Relaxed crystal structures

La3AsS6 (Cmc21), relaxed in r2SCAN:
{"group": "Cmc2_1", "cell": {"a": 11.063, "b": 13.725, "c": 7.259}, "sites": [["La", "4a", 0, 0.103, 0], ["La", "8b", 0.1884, 0.3976, 0.0614], ["As", "4a", 0, 0.3195, 0.6361], ["S", "4a", 0, 0.281, 0.2014], ["S", "4a", 0, 0.4696, 0.7924], ["S", "8b", 0.1584, 0.2436, 0.7732], ["S", "8b", 0.162, 0.0191, 0.2806]]}

YAsS (Pnma), relaxed in r2SCAN:
{"group": "Pnma", "cell": {"a": 17.017, "b": 3.816, "c": 3.847}, "sites": [["Y", "4c", 0.1457, 0.25, 0.2354], ["As", "4c", 0.0013, 0.25, 0.7179], ["S", "4c", 0.313, 0.25, 0.2379]]}
